Relaxed structures: R-3m KNdS2(10-14) on F-43m CuBr(110)

2 cells of KNdS2(10-14) on 3 of CuBr(110), with [1-210] along [1-10]; the film is strained by −3.5% and −4.7% in the plane and +2.2% along its normal. The learned potential PET-MAD placed the film on the substrate, for up to three pairs of terminations. DFT then relaxed up to 6 Å on each side of the interface, with the rest of the substrate held and the rest of the film rigid, and the same atoms of each slab alone.

The interface (36 Br, 36 Cu, 12 K, 12 Nd and 24 S atoms), relaxed in r2SCAN+rVV10:
120
Lattice="3.9765 0 0 0 16.8709 0 0 0 53.76" pbc="T T F"
Br 0.022 3.847 6.679
Br 0.022 9.471 6.679
Br 0.022 15.094 6.679
Cu 2.013 3.304 7.944
Cu 2.013 8.927 7.944
Cu 2.013 14.551 7.944
Cu 0.018 5.019 8.722
Cu 0.018 10.642 8.722
Cu 0.018 16.266 8.722
Br 2.004 1.003 8.823
Br 2.004 6.626 8.823
Br 2.004 12.25 8.823
Cu 1.993 2.685 10.504
Cu 1.993 8.309 10.504
Cu 1.993 13.933 10.504
Br 0.005 4.041 10.926
Br 0.005 9.665 10.926
Br 0.005 15.288 10.926
Cu 0 0 12.757
Br 1.988 1.406 12.757
Cu 0 5.624 12.757
Br 1.988 7.029 12.757
Cu 0 11.247 12.757
Br 1.988 12.653 12.757
Cu 1.988 2.812 14.745
Br 0 4.218 14.745
Cu 1.988 8.435 14.745
Br 0 9.841 14.745
Cu 1.988 14.059 14.745
Br 0 15.465 14.745
Cu 0 0 16.733
Br 1.988 1.406 16.733
Cu 0 5.624 16.733
Br 1.988 7.029 16.733
Cu 0 11.247 16.733
Br 1.988 12.653 16.733
Cu 1.988 2.812 18.722
Br 0 4.218 18.722
Cu 1.988 8.435 18.722
Br 0 9.841 18.722
Cu 1.988 14.059 18.722
Br 0 15.465 18.722
Cu 0 0 20.71
Br 1.988 1.406 20.71
Cu 0 5.624 20.71
Br 1.988 7.029 20.71
Cu 0 11.247 20.71
Br 1.988 12.653 20.71
Cu 1.988 2.812 22.698
Br 0 4.218 22.698
Cu 1.988 8.435 22.698
Br 0 9.841 22.698
Cu 1.988 14.059 22.698
Br 0 15.465 22.698
Br 2.001 1.234 24.569
Br 1.727 6.982 24.586
Cu 3.585 5.516 24.737
Br 1.993 12.62 24.673
Cu 0.004 11.186 24.769
Cu 0.004 16.662 24.861
Cu 2.176 3.406 25.564
Br 0.175 4.22 26.639
Cu 2.007 8.319 26.605
Cu 2.027 14.093 26.608
Br 0.007 9.696 26.699
Br 0.038 15.449 26.933
Br 2.083 1.79 28.199
Br 2.106 6.669 28.393
Br 2.035 12.332 28.415
Cu 0.059 10.754 28.969
Cu 0.12 5.519 29.263
Cu 0.094 1.456 29.385
K 2.064 15.649 30.173
S 0.068 9.837 30.974
Nd 2.072 2.958 31.349
S 0.083 5.003 31.404
K 2.064 7.522 31.353
Nd 2.056 11.787 31.371
S 0.084 1.018 31.498
S 0.069 13.734 31.564
S 2.065 3.216 34.146
S 2.06 11.685 34.183
Nd 0.077 5.149 34.365
K 0.073 9.435 34.372
Nd 0.072 13.683 34.365
K 0.074 0.928 34.512
S 2.064 7.107 34.563
S 2.061 15.583 34.671
S 0.075 5.072 37.239
S 0.075 13.508 37.239
K 2.061 2.863 37.454
Nd 2.061 7.08 37.455
K 2.061 11.298 37.454
Nd 2.061 15.515 37.455
S 0.071 0.655 37.674
S 0.071 9.09 37.674
S 2.063 6.996 40.319
S 2.063 15.431 40.319
Nd 0.073 0.568 40.535
K 0.073 4.786 40.534
Nd 0.073 9.003 40.535
K 0.073 13.222 40.534
S 2.06 2.578 40.755
S 2.06 11.013 40.755
S 0.075 0.611 43.466
S 0.075 9.047 43.466
Nd 2.062 2.575 43.68
K 2.063 6.83 43.695
Nd 2.062 11.01 43.68
K 2.063 15.266 43.695
S 0.072 4.587 43.826
S 0.072 13.022 43.826
S 2.065 2.684 46.581
S 2.065 11.119 46.581
Nd 0.075 4.706 46.653
Nd 0.075 13.142 46.653
K 0.078 0.408 46.933
K 0.078 8.843 46.933
S 2.063 6.567 46.976
S 2.063 15.003 46.976

The strained slab of R-3m KNdS2(10-14) alone (12 K, 12 Nd and 24 S atoms), relaxed in r2SCAN+rVV10:
48
Lattice="3.9765 0 0 0 16.8709 0 0 0 30.24" pbc="T T F"
S 0.066 1.353 7.232
K 2.055 7.472 7.218
S 0.066 9.789 7.234
K 2.055 15.907 7.213
Nd 2.054 3.18 7.635
S 0.066 5.17 7.638
Nd 2.055 11.616 7.636
S 0.066 13.606 7.638
S 2.054 3.287 10.38
S 2.054 11.723 10.381
K 0.066 1.004 10.495
Nd 0.066 5.275 10.5
K 0.066 9.44 10.498
Nd 0.066 13.711 10.5
S 2.054 7.199 10.717
S 2.054 15.635 10.717
S 0.067 5.197 13.371
S 0.067 13.633 13.371
K 2.053 2.988 13.587
Nd 2.053 7.205 13.588
K 2.053 11.423 13.587
Nd 2.053 15.64 13.588
S 0.063 0.78 13.807
S 0.063 9.215 13.807
S 2.055 7.121 16.451
S 2.055 15.556 16.451
Nd 0.065 0.693 16.668
K 0.065 4.911 16.667
Nd 0.065 9.128 16.668
K 0.065 13.347 16.667
S 2.051 2.703 16.887
S 2.051 11.138 16.887
S 0.067 0.736 19.599
S 0.067 9.172 19.599
Nd 2.054 2.7 19.813
K 2.055 6.955 19.828
Nd 2.054 11.135 19.813
K 2.055 15.391 19.828
S 0.064 4.712 19.959
S 0.064 13.147 19.959
S 2.057 2.809 22.713
S 2.057 11.244 22.713
Nd 0.067 4.831 22.785
Nd 0.067 13.267 22.785
K 0.07 0.533 23.066
S 2.055 6.692 23.109
K 0.07 8.968 23.066
S 2.055 15.128 23.109
